Orthorhombic KMgZn3AsO3 from first principles

This crystal was modelled from KZn4PO3 (P-6m2; itself a randomly generated crystal) by replacing P by As, then replacing 25% of the Zn by Mg in an ordered pattern.

We optimised the atoms and lattice with plane-wave PBE in VASP, keeping the symmetry. We then ran LDA (GPAW) on the result. For comparison we relaxed it with the machine-learned potential SevenNet-0.

Computing times, on virtual CPUs of a shared server
Method | k-points | One run
PBE (VASP) | 5×5×6 | not given
LDA (GPAW) | 5×5×6 | 6.2 min on 2 CPUs
SevenNet-0 | n/a | under 1 s on 1 CPU
One run is the wall time to compute the 9-atom cell from scratch, at fixed geometry with those k-points, plus any analysis of its bands, orbitals and charges, which differs between methods.

The crystal is orthorhombic (Amm2). Its primitive cell in fractional coordinates:
a, b, c = 6.553, 6.553, 4.252 Å; α, β, γ = 90°, 90°, 121.28°
O 0.5042 0.0083 0
O 0.9917 0.4958 0
O 0.5054 0.4946 0
As 0.0015 0.9985 0.5
K 0.6587 0.3413 0.5
Mg 0.848 0.152 0
Zn 0.2899 0.1356 0
Zn 0.8644 0.7101 0
Zn 0.3362 0.6638 0

Property | Method and value
Band gap (eV) | PBE gives 0.44, LDA gives 0.33
Formation energy (eV/atom) | PBE gives −1.120, SevenNet-0 gives −1.152
Volume per atom (Å³) | PBE gives 17.34, SevenNet-0 gives 17.96
Bulk modulus (GPa) | SevenNet-0 gives 59
Harmonic-mean electron mass (m_e) | PBE gives 0.078

In PBE the gap is direct; the valence edge is mainly O p and As p.

At 0 K, SevenNet-0 finds it unstable, with imaginary vibration in a supercell of 72 atoms (down to 33i cm⁻¹).